Relaxed structures from a DFT study of atomic Cl adsorbed on amorphous SiO2 with 4.1 Si-CH3 per nm²

They can include metastable forms and reference structures, such as a clean host or a free molecule. Learned potentials proposed many of the starting structures, and made any amorphous part.

A slab (C6ClH24O54Si29, net moment 1 μB), relaxed in r2SCAN+rVV10 with the first 34 atoms held:
114
Lattice="12.0481 0 0 -0.1842 12.0409 0 0 0 28" pbc="T T F"
H 6.495 8.504 5
H 1.397 2.37 5.221
H 5.891 4.253 5.189
H 11.44 11.547 5.236
O 0.269 11.591 5.618
O 0.771 2.226 5.933
O 8.161 3.645 6.092
H 10.633 4.226 6.212
Si 6.606 3.958 6.436
Si 6.571 8.685 6.449
Si 0.771 0.764 6.654
O 7.192 10.182 6.744
H 2.94 4.14 6.884
Si 9.444 3.98 7.027
O 5.941 2.668 7.147
O 7.549 7.546 7.092
O 5.076 8.57 7.086
O 2.237 0.405 7.21
O 6.488 5.182 7.481
O 9.145 0.083 7.704
O 11.695 0.874 7.784
O 9.067 5.368 7.81
O 3.884 10.753 7.875
O 9.703 2.679 7.951
Si 7.654 6.183 7.968
Si 7.948 10.878 8
Si 3.326 0.06 8.346
Si 10.2 1.178 8.301
Si 4.285 9.267 8.312
O 8.806 9.659 8.647
O 2.967 8.441 8.835
O 6.863 11.426 9.101
O 5.329 9.28 9.562
O 2.308 11.819 9.685
Si 2.997 4.305 8.335
O 2.99 5.899 8.479
O 4.468 1.165 8.658
Si 5.357 2.518 8.666
O 4.366 3.744 8.985
O 1.779 3.633 9.174
O 7.329 6.457 9.526
Si 2.853 7.031 9.593
O 6.513 2.624 9.813
O 10.335 1.083 9.901
Si 9.222 9.485 10.204
O 1.424 6.817 10.338
O 10.703 10.043 10.443
O 11.707 3.27 10.581
O 4.147 7.03 10.583
Si 1.277 3.337 10.687
O 9.042 7.973 10.718
Si 7.103 11.454 10.712
O 9.017 3.138 10.816
Si 10.439 2.329 10.933
Si 4.982 8.4 10.917
Si 7.57 2.407 11.026
Si 7.702 7.088 10.964
Si 2.027 0.318 11.132
O 7.921 0.84 11.062
O 8.204 10.356 11.093
O 1.973 1.954 11.215
O 0.341 11.853 11.355
O 6.423 7.962 11.514
O 1.647 4.594 11.687
O 5.884 11.217 11.745
Si 1.174 6.157 11.803
O 3.966 9.249 11.848
Si 11.456 10.611 11.753
O 8.054 5.988 12.07
O 0.332 9.357 12.198
O 2.795 11.664 12.248
O 10.741 1.769 12.405
O 11.715 6.21 12.431
O 7.054 2.727 12.536
O 1.949 7.198 12.802
Si 3.388 10.31 12.933
O 10.42 11.196 12.871
H 10.411 4.331 13.147
H 8.936 3.458 13.238
Si 1.171 8.554 13.324
Si 6 11.193 13.408
Si 10.32 0.657 13.51
Si 8.557 5.829 13.623
C 9.489 4.241 13.724
H 7.104 9.075 13.72
H 8.318 10.343 13.706
O 8.756 0.967 13.836
O 6.208 0.677 13.923
Si 7.35 1.813 13.896
O 2.272 9.582 13.866
O 4.571 10.658 13.946
Si 11.296 6.681 13.969
O 9.712 6.966 13.986
C 7.319 10.092 14.049
O 0.061 8.038 14.386
H 6.296 5.418 14.475
H 6.75 7.112 14.641
H 9.735 3.935 14.738
C 7.115 6.088 14.74
H 0.348 0.754 14.803
H 0.03 4.406 14.839
C 11.331 0.837 15.031
H 7.299 10.11 15.141
C 11.928 5.42 15.203
H 11.156 1.8 15.514
C 7.145 2.745 15.464
H 6.144 3.179 15.498
H 7.87 3.524 15.671
H 0.756 5.765 15.749
H 11.086 0.053 15.752
H 7.378 5.925 15.786
H 11.068 5.371 15.986
H 7.204 2.01 16.271
Cl 10.176 4.697 17.352

A slab (C6ClH24O54Si29, net moment 1 μB), relaxed in r2SCAN+rVV10 with the first 34 atoms held:
114
Lattice="12.0481 0 0 -0.1842 12.0409 0 0 0 28" pbc="T T F"
H 6.495 8.504 5
H 1.397 2.37 5.221
H 5.891 4.253 5.189
H 11.44 11.547 5.236
O 0.269 11.591 5.618
O 0.771 2.226 5.933
O 8.161 3.645 6.092
H 10.633 4.226 6.212
Si 6.606 3.958 6.436
Si 6.571 8.685 6.449
Si 0.771 0.764 6.654
O 7.192 10.182 6.744
H 2.94 4.14 6.884
Si 9.444 3.98 7.027
O 5.941 2.668 7.147
O 7.549 7.546 7.092
O 5.076 8.57 7.086
O 2.237 0.405 7.21
O 6.488 5.182 7.481
O 9.145 0.083 7.704
O 11.695 0.874 7.784
O 9.067 5.368 7.81
O 3.884 10.753 7.875
O 9.703 2.679 7.951
Si 7.654 6.183 7.968
Si 7.948 10.878 8
Si 3.326 0.06 8.346
Si 10.2 1.178 8.301
Si 4.285 9.267 8.312
O 8.806 9.659 8.647
O 2.967 8.441 8.835
O 6.863 11.426 9.101
O 5.329 9.28 9.562
O 2.308 11.819 9.685
Si 2.992 4.294 8.336
O 2.95 5.886 8.493
O 4.465 1.168 8.661
Si 5.357 2.52 8.666
O 4.369 3.75 8.983
O 1.786 3.578 9.162
O 7.334 6.453 9.527
Si 2.841 7.033 9.596
O 6.518 2.626 9.808
O 10.332 1.079 9.902
Si 9.227 9.486 10.203
O 1.411 6.847 10.344
O 10.707 10.047 10.441
O 11.716 3.246 10.593
O 4.151 7.019 10.568
Si 1.282 3.338 10.684
O 9.048 7.974 10.714
Si 7.102 11.451 10.712
O 9.021 3.132 10.829
Si 10.439 2.316 10.946
Si 4.986 8.386 10.912
Si 7.568 2.407 11.026
Si 7.713 7.083 10.963
Si 2.035 0.295 11.141
O 7.913 0.838 11.065
O 8.207 10.356 11.091
O 2.001 1.952 11.239
O 0.34 11.862 11.363
O 6.429 7.951 11.51
O 1.663 4.611 11.641
O 5.883 11.205 11.742
Si 1.165 6.166 11.802
Si 11.455 10.612 11.756
O 3.975 9.222 11.856
O 8.076 5.984 12.067
O 0.338 9.368 12.204
O 2.808 11.628 12.234
O 10.736 1.758 12.42
O 11.718 6.196 12.441
O 7.037 2.728 12.529
O 1.949 7.2 12.802
Si 3.392 10.281 12.94
O 10.406 11.193 12.865
H 10.396 4.299 13.186
H 8.915 3.433 13.303
Si 1.161 8.548 13.333
Si 5.996 11.183 13.404
Si 10.298 0.645 13.517
Si 8.569 5.833 13.625
H 7.114 9.073 13.721
H 8.323 10.344 13.7
O 8.733 0.97 13.831
C 9.472 4.23 13.762
O 6.189 0.668 13.915
Si 7.323 1.809 13.885
Cl 2.298 2.368 13.855
O 2.272 9.57 13.876
Si 11.324 6.638 14.005
O 9.731 6.944 14.004
C 7.325 10.093 14.046
O 4.576 10.634 13.95
H 6.294 5.42 14.443
O 0.055 8.035 14.389
H 6.727 7.121 14.582
C 7.101 6.103 14.711
H 9.727 3.957 14.784
H -0.04 4.382 14.832
H 0.267 0.55 14.905
C 11.261 0.775 15.074
H 7.307 10.113 15.139
C 11.962 5.397 15.223
H 11.192 1.776 15.503
C 7.093 2.743 15.45
H 6.073 3.131 15.48
H 0.927 5.695 15.502
H 7.779 3.562 15.634
H 10.876 0.063 15.807
H 7.335 5.968 15.769
H 11.363 5.389 16.137
H 7.188 2.023 16.267

A slab (C6ClH24O54Si29, net moment 1 μB), relaxed in r2SCAN+rVV10 with the first 34 atoms held:
114
Lattice="12.0481 0 0 -0.1842 12.0409 0 0 0 28" pbc="T T F"
H 6.495 8.504 5
H 1.397 2.37 5.221
H 5.891 4.253 5.189
H 11.44 11.547 5.236
O 0.269 11.591 5.618
O 0.771 2.226 5.933
O 8.161 3.645 6.092
H 10.633 4.226 6.212
Si 6.606 3.958 6.436
Si 6.571 8.685 6.449
Si 0.771 0.764 6.654
O 7.192 10.182 6.744
H 2.94 4.14 6.884
Si 9.444 3.98 7.027
O 5.941 2.668 7.147
O 7.549 7.546 7.092
O 5.076 8.57 7.086
O 2.237 0.405 7.21
O 6.488 5.182 7.481
O 9.145 0.083 7.704
O 11.695 0.874 7.784
O 9.067 5.368 7.81
O 3.884 10.753 7.875
O 9.703 2.679 7.951
Si 7.654 6.183 7.968
Si 7.948 10.878 8
Si 3.326 0.06 8.346
Si 10.2 1.178 8.301
Si 4.285 9.267 8.312
O 8.806 9.659 8.647
O 2.967 8.441 8.835
O 6.863 11.426 9.101
O 5.329 9.28 9.562
O 2.308 11.819 9.685
Si 2.995 4.306 8.335
O 2.984 5.9 8.482
O 4.468 1.166 8.659
Si 5.356 2.519 8.666
O 4.366 3.746 8.984
O 1.778 3.631 9.173
O 7.332 6.456 9.527
Si 2.846 7.032 9.597
O 6.513 2.626 9.815
O 10.332 1.083 9.901
Si 9.228 9.49 10.202
O 1.416 6.818 10.341
O 10.708 10.05 10.434
O 11.708 3.267 10.582
O 4.145 7.029 10.583
Si 1.279 3.339 10.688
O 9.048 7.979 10.715
Si 7.104 11.455 10.711
O 9.019 3.141 10.819
Si 10.44 2.329 10.934
Si 4.982 8.398 10.916
Si 7.571 2.41 11.026
Si 7.71 7.093 10.959
Si 2.03 0.321 11.132
O 7.917 0.841 11.067
O 8.208 10.36 11.091
O 1.978 1.956 11.215
O 0.341 11.861 11.358
O 6.426 7.955 11.512
O 1.646 4.596 11.685
Si 11.46 10.613 11.747
O 5.884 11.213 11.742
Si 1.165 6.158 11.81
O 3.971 9.248 11.849
O 8.085 5.992 12.06
O 0.337 9.363 12.19
O 2.799 11.666 12.246
O 10.735 1.77 12.408
O 7.06 2.734 12.538
O 11.716 6.206 12.459
O 1.951 7.203 12.798
Si 3.389 10.31 12.932
O 10.412 11.194 12.858
H 10.412 4.331 13.17
H 8.948 3.437 13.295
Si 1.168 8.557 13.322
Si 6 11.189 13.405
Si 10.319 0.65 13.506
Si 8.55 5.82 13.619
H 7.107 9.074 13.727
H 8.321 10.341 13.706
O 8.758 0.97 13.846
C 9.494 4.244 13.751
O 6.206 0.676 13.914
Si 7.348 1.809 13.892
O 2.272 9.586 13.862
O 4.571 10.658 13.946
Si 11.345 6.649 14.025
O 9.727 6.956 13.998
C 7.321 10.094 14.049
H 6.264 5.415 14.344
O 0.067 8.047 14.386
H 6.72 7.102 14.593
C 7.069 6.071 14.683
H 0.354 0.71 14.786
H 9.755 3.978 14.773
H 0.014 4.404 14.833
C 11.34 0.808 15.023
H 7.306 10.112 15.141
C 11.955 5.404 15.249
H 11.187 1.773 15.509
C 7.128 2.742 15.46
H 6.125 3.171 15.486
H 0.887 5.738 15.596
H 11.087 0.022 15.738
H 7.844 3.531 15.661
H 7.264 5.882 15.738
H 11.304 5.355 16.124
H 7.188 2.011 16.271
Cl 9.448 7.91 16.321

A slab (C6ClH24O54Si29, net moment 1 μB), relaxed in r2SCAN+rVV10 with the first 34 atoms held:
114
Lattice="12.0481 0 0 -0.1842 12.0409 0 0 0 28" pbc="T T F"
H 6.495 8.504 5
H 1.397 2.37 5.221
H 5.891 4.253 5.189
H 11.44 11.547 5.236
O 0.269 11.591 5.618
O 0.771 2.226 5.933
O 8.161 3.645 6.092
H 10.633 4.226 6.212
Si 6.606 3.958 6.436
Si 6.571 8.685 6.449
Si 0.771 0.764 6.654
O 7.192 10.182 6.744
H 2.94 4.14 6.884
Si 9.444 3.98 7.027
O 5.941 2.668 7.147
O 7.549 7.546 7.092
O 5.076 8.57 7.086
O 2.237 0.405 7.21
O 6.488 5.182 7.481
O 9.145 0.083 7.704
O 11.695 0.874 7.784
O 9.067 5.368 7.81
O 3.884 10.753 7.875
O 9.703 2.679 7.951
Si 7.654 6.183 7.968
Si 7.948 10.878 8
Si 3.326 0.06 8.346
Si 10.2 1.178 8.301
Si 4.285 9.267 8.312
O 8.806 9.659 8.647
O 2.967 8.441 8.835
O 6.863 11.426 9.101
O 5.329 9.28 9.562
O 2.308 11.819 9.685
Si 2.997 4.305 8.335
O 2.986 5.899 8.477
O 4.468 1.165 8.659
Si 5.356 2.518 8.666
O 4.366 3.745 8.985
O 1.778 3.63 9.17
O 7.337 6.451 9.53
Si 2.854 7.031 9.592
O 6.513 2.623 9.814
O 10.334 1.085 9.901
Si 9.225 9.486 10.202
O 1.425 6.82 10.338
O 10.705 10.049 10.434
O 11.708 3.272 10.583
O 4.15 7.029 10.578
Si 1.279 3.337 10.686
O 9.049 7.974 10.716
Si 7.105 11.453 10.711
O 9.016 3.141 10.819
Si 10.439 2.332 10.932
Si 4.981 8.398 10.92
Si 7.57 2.406 11.026
Si 7.707 7.092 10.964
Si 2.029 0.32 11.131
O 7.922 0.839 11.066
O 8.208 10.358 11.092
O 1.974 1.955 11.213
O 0.341 11.857 11.357
O 6.43 7.968 11.507
O 1.652 4.595 11.681
Si 11.454 10.614 11.746
O 5.887 11.214 11.744
Si 1.169 6.153 11.797
O 3.958 9.26 11.831
O 8.069 6.001 12.082
O 0.324 9.36 12.197
O 2.796 11.67 12.249
O 10.735 1.772 12.406
O 11.726 6.22 12.441
O 7.057 2.724 12.539
O 1.946 7.214 12.793
Si 3.386 10.311 12.928
O 10.411 11.196 12.861
H 10.411 4.314 13.159
H 8.934 3.439 13.287
Si 1.156 8.57 13.334
Si 5.998 11.182 13.405
Si 10.319 0.654 13.504
Si 8.591 5.835 13.624
C 9.495 4.234 13.745
H 7.084 9.06 13.707
H 8.314 10.316 13.708
O 6.213 0.665 13.926
O 8.76 0.969 13.852
Si 7.347 1.805 13.894
O 2.264 9.597 13.862
O 4.568 10.655 13.943
Cl 4.185 6.632 14.032
Si 11.341 6.648 14.011
O 9.746 6.946 14.014
C 7.31 10.072 14.045
H 6.342 5.398 14.44
O 0.066 8.046 14.399
H 6.777 7.114 14.607
C 7.135 6.09 14.74
H 0.361 0.71 14.775
H 9.761 3.957 14.763
H -0.043 4.384 14.833
C 11.349 0.82 15.016
H 7.284 10.082 15.138
C -0.049 5.404 15.213
H 0.981 5.683 15.447
H 11.207 1.793 15.49
C 7.123 2.745 15.457
H 6.116 3.166 15.479
H 7.834 3.54 15.649
H 11.094 0.048 15.745
H 7.353 5.941 15.798
H 11.439 5.42 16.151
H 7.188 2.021 16.273

A slab (C6ClH24O54Si29, net moment 1 μB), relaxed in r2SCAN+rVV10 with the first 34 atoms held:
114
Lattice="12.0481 0 0 -0.1842 12.0409 0 0 0 28" pbc="T T F"
H 6.495 8.504 5
H 1.397 2.37 5.221
H 5.891 4.253 5.189
H 11.44 11.547 5.236
O 0.269 11.591 5.618
O 0.771 2.226 5.933
O 8.161 3.645 6.092
H 10.633 4.226 6.212
Si 6.606 3.958 6.436
Si 6.571 8.685 6.449
Si 0.771 0.764 6.654
O 7.192 10.182 6.744
H 2.94 4.14 6.884
Si 9.444 3.98 7.027
O 5.941 2.668 7.147
O 7.549 7.546 7.092
O 5.076 8.57 7.086
O 2.237 0.405 7.21
O 6.488 5.182 7.481
O 9.145 0.083 7.704
O 11.695 0.874 7.784
O 9.067 5.368 7.81
O 3.884 10.753 7.875
O 9.703 2.679 7.951
Si 7.654 6.183 7.968
Si 7.948 10.878 8
Si 3.326 0.06 8.346
Si 10.2 1.178 8.301
Si 4.285 9.267 8.312
O 8.806 9.659 8.647
O 2.967 8.441 8.835
O 6.863 11.426 9.101
O 5.329 9.28 9.562
O 2.308 11.819 9.685
Si 2.996 4.308 8.335
O 2.991 5.902 8.479
O 4.468 1.165 8.658
Si 5.355 2.518 8.665
O 4.364 3.744 8.985
O 1.775 3.641 9.172
O 7.335 6.456 9.528
Si 2.851 7.031 9.595
O 6.511 2.623 9.813
O 10.333 1.086 9.9
Si 9.226 9.488 10.204
O 1.422 6.814 10.342
O 10.704 10.054 10.44
O 11.706 3.274 10.578
O 4.147 7.031 10.585
Si 1.276 3.341 10.685
O 9.049 7.977 10.718
Si 7.105 11.455 10.711
O 9.013 3.142 10.814
Si 10.437 2.335 10.93
Si 4.984 8.399 10.917
Si 7.569 2.407 11.025
Si 7.709 7.089 10.964
Si 2.031 0.326 11.131
O 7.921 0.84 11.064
O 8.205 10.357 11.093
O 1.98 1.961 11.205
O 0.343 11.867 11.357
O 6.427 7.959 11.512
O 1.648 4.596 11.688
Si 11.459 10.623 11.749
O 5.886 11.214 11.744
Si 1.176 6.158 11.811
O 3.972 9.249 11.851
O 8.073 5.992 12.072
O 0.342 9.371 12.185
O 2.804 11.669 12.242
O 10.734 1.774 12.401
O 11.715 6.211 12.444
O 7.05 2.723 12.535
O 1.949 7.21 12.799
Si 3.392 10.315 12.931
O 10.42 11.202 12.869
H 10.412 4.302 13.202
H 8.924 3.442 13.252
Si 1.174 8.567 13.315
Si 6.006 11.185 13.405
Si 10.327 0.665 13.51
Si 8.559 5.817 13.627
C 9.472 4.223 13.748
H 7.12 9.069 13.703
H 8.325 10.346 13.711
H 2.718 3.25 13.807
O 6.217 0.668 13.922
O 8.764 0.975 13.851
Si 7.351 1.812 13.895
O 2.273 9.594 13.864
O 4.573 10.662 13.946
Si 11.307 6.703 13.966
O 9.722 6.943 14.014
C 7.325 10.084 14.044
H 3.76 1.74 14.183
O 0.05 8.064 14.369
C 3.094 2.525 14.512
H 6.289 5.415 14.464
H 6.731 7.115 14.59
C 7.101 6.096 14.722
H 0.374 0.733 14.761
H 9.707 3.926 14.767
C 11.365 0.851 15.012
H 7.297 10.091 15.137
Cl -0.045 5.341 15.33
H 11.237 1.84 15.456
C 7.106 2.746 15.458
H 6.084 3.131 15.475
H 2.807 2.588 15.551
H 7.789 3.563 15.653
H 11.112 0.1 15.763
H 7.344 5.965 15.777
H 7.192 2.024 16.273

A slab (C6ClH24O54Si29, net moment 1 μB), relaxed in r2SCAN+rVV10 with the first 34 atoms held:
114
Lattice="12.0481 0 0 -0.1842 12.0409 0 0 0 28" pbc="T T F"
H 6.5 8.5 5
H 1.4 2.37 5.22
H 5.89 4.25 5.19
H 11.44 11.55 5.24
O 0.27 11.59 5.62
O 0.77 2.23 5.93
O 8.16 3.64 6.09
H 10.63 4.23 6.21
Si 6.61 3.96 6.44
Si 6.57 8.68 6.45
Si 0.77 0.76 6.65
O 7.19 10.18 6.74
H 2.94 4.14 6.88
Si 9.44 3.98 7.03
O 7.55 7.55 7.09
O 5.08 8.57 7.09
O 2.24 0.4 7.21
O 5.94 2.67 7.15
O 6.49 5.18 7.48
O 9.14 0.08 7.7
O 11.7 0.87 7.78
O 9.07 5.37 7.81
O 3.88 10.75 7.88
O 9.7 2.68 7.95
Si 7.65 6.18 7.97
Si 7.95 10.88 8
Si 10.2 1.18 8.3
Si 4.28 9.27 8.31
Si 3.33 0.06 8.35
O 8.81 9.66 8.65
O 2.97 8.44 8.84
O 6.86 11.43 9.1
O 5.33 9.28 9.56
O 2.31 11.82 9.68
Si 2.998 4.306 8.33
O 3 5.901 8.473
O 4.474 1.161 8.663
Si 5.357 2.518 8.668
O 4.363 3.741 8.986
O 1.776 3.637 9.165
O 7.322 6.451 9.527
Si 2.849 7.027 9.591
O 6.513 2.628 9.817
O 10.327 1.084 9.899
Si 9.218 9.48 10.209
O 1.414 6.809 10.319
O 10.703 10.022 10.457
O 11.707 3.266 10.57
O 4.141 7.029 10.587
Si 1.276 3.342 10.68
O 9.032 7.969 10.718
Si 7.103 11.459 10.71
O 9.017 3.144 10.816
Si 10.437 2.333 10.93
Si 4.979 8.397 10.913
Si 7.571 2.412 11.028
Si 7.696 7.081 10.966
Si 2.009 0.326 11.117
O 7.921 0.843 11.067
O 8.202 10.36 11.094
O 1.978 1.959 11.206
O 0.311 11.886 11.313
O 6.418 7.958 11.514
O 1.64 4.597 11.678
Si 11.46 10.629 11.744
O 5.88 11.227 11.741
Si 1.153 6.158 11.789
O 3.967 9.254 11.845
O 8.052 5.98 12.069
O 0.395 9.422 12.193
O 2.745 11.648 12.249
O 10.735 1.778 12.404
O 11.701 6.219 12.417
O 7.058 2.732 12.539
O 1.936 7.208 12.773
Si 3.386 10.314 12.921
O 10.424 11.204 12.867
H 10.395 4.327 13.171
H 8.931 3.44 13.304
Si 1.161 8.547 13.317
Si 5.993 11.202 13.404
Si 10.323 0.663 13.508
Si 8.554 5.838 13.625
H 7.076 9.072 13.707
H 8.301 10.332 13.723
C 9.479 4.246 13.757
O 6.215 0.682 13.926
O 8.762 0.974 13.851
Si 7.354 1.817 13.896
O 2.289 9.562 13.886
O 4.551 10.697 13.935
Si 11.308 6.658 13.982
O 9.714 6.958 13.99
C 7.295 10.085 14.049
O 0.029 8.064 14.354
H 6.286 5.418 14.463
H 6.712 7.119 14.595
C 7.095 6.104 14.723
H 0.363 0.729 14.781
H 9.748 3.978 14.777
H -0.035 4.414 14.825
C 11.351 0.838 15.02
H 7.258 10.09 15.141
C -0.074 5.434 15.201
H 11.205 1.813 15.488
C 7.13 2.75 15.464
H 6.116 3.153 15.496
H 0.942 5.745 15.454
Cl 3.577 8.004 15.544
H 7.827 3.559 15.653
H 11.096 0.068 15.751
H 7.337 5.972 15.778
H 11.395 5.438 16.127
H 7.216 2.025 16.276

A slab (C6ClH24O54Si29, net moment 1 μB), relaxed in r2SCAN+rVV10 with the first 34 atoms held:
114
Lattice="12.0481 0 0 -0.1842 12.0409 0 0 0 28" pbc="T T F"
H 6.495 8.504 5
H 1.397 2.37 5.221
H 5.891 4.253 5.189
H 11.44 11.547 5.236
O 0.269 11.591 5.618
O 0.771 2.226 5.933
O 8.161 3.645 6.092
H 10.633 4.226 6.212
Si 6.606 3.958 6.436
Si 6.571 8.685 6.449
Si 0.771 0.764 6.654
O 7.192 10.182 6.744
H 2.94 4.14 6.884
Si 9.444 3.98 7.027
O 5.941 2.668 7.147
O 7.549 7.546 7.092
O 5.076 8.57 7.086
O 2.237 0.405 7.21
O 6.488 5.182 7.481
O 9.145 0.083 7.704
O 11.695 0.874 7.784
O 9.067 5.368 7.81
O 3.884 10.753 7.875
O 9.703 2.679 7.951
Si 7.654 6.183 7.968
Si 7.948 10.878 8
Si 3.326 0.06 8.346
Si 10.2 1.178 8.301
Si 4.285 9.267 8.312
O 8.806 9.659 8.647
O 2.967 8.441 8.835
O 6.863 11.426 9.101
O 5.329 9.28 9.562
O 2.308 11.819 9.685
Si 2.993 4.303 8.335
O 2.982 5.896 8.486
O 4.469 1.165 8.659
Si 5.356 2.519 8.666
O 4.363 3.744 8.985
O 1.773 3.62 9.164
O 7.332 6.456 9.529
Si 2.849 7.032 9.596
O 6.512 2.627 9.815
O 10.332 1.085 9.902
Si 9.232 9.49 10.201
O 1.421 6.827 10.343
O 10.714 10.046 10.434
O 11.709 3.267 10.591
O 4.149 7.03 10.582
Si 1.281 3.337 10.684
O 9.046 7.978 10.715
Si 7.106 11.45 10.712
O 9.015 3.141 10.823
Si 10.437 2.33 10.936
Si 4.978 8.402 10.918
Si 7.567 2.407 11.029
Si 7.699 7.106 10.957
Si 2.031 0.32 11.133
O 7.914 0.839 11.064
O 8.218 10.363 11.09
O 1.979 1.955 11.213
O 0.346 11.855 11.365
O 6.424 7.97 11.511
O 1.663 4.598 11.666
O 5.893 11.193 11.746
Si 1.181 6.157 11.807
O 3.958 9.252 11.841
Si 11.46 10.609 11.752
O 8.063 6.006 12.072
O 0.33 9.354 12.198
O 2.805 11.673 12.249
O 10.723 1.771 12.412
O 7.053 2.725 12.539
O 11.734 6.193 12.452
O 1.961 7.203 12.8
Si 3.387 10.311 12.932
O 10.411 11.192 12.86
H 10.383 4.295 13.2
H 8.876 3.465 13.314
Si 1.172 8.554 13.326
Si 6.003 11.174 13.411
Si 10.305 0.647 13.506
H 3.759 2.743 13.597
Si 8.615 5.862 13.589
H 3.951 4.598 13.726
H 8.304 10.261 13.652
O 8.744 0.96 13.845
C 9.455 4.246 13.771
O 6.194 0.665 13.906
Si 7.332 1.802 13.898
H 7.046 9.048 13.893
O 2.267 9.593 13.863
O 4.571 10.645 13.947
Si 11.348 6.649 14.009
O 9.751 6.97 13.976
C 7.32 10.088 14.08
C 3.682 3.653 14.173
O 0.078 8.039 14.396
H 0.342 0.711 14.786
H 9.693 3.988 14.799
Cl 7.027 6.179 14.839
H -0.064 4.387 14.856
C 11.328 0.818 15.023
H 3.339 3.617 15.196
C 11.949 5.405 15.241
H 7.375 10.226 15.163
H 6.126 3.223 15.431
H 11.181 1.791 15.493
C 7.1 2.729 15.464
H 0.916 5.691 15.525
H 7.847 3.475 15.713
H 11.072 0.047 15.752
H 11.342 5.412 16.149
H 7.069 1.988 16.266
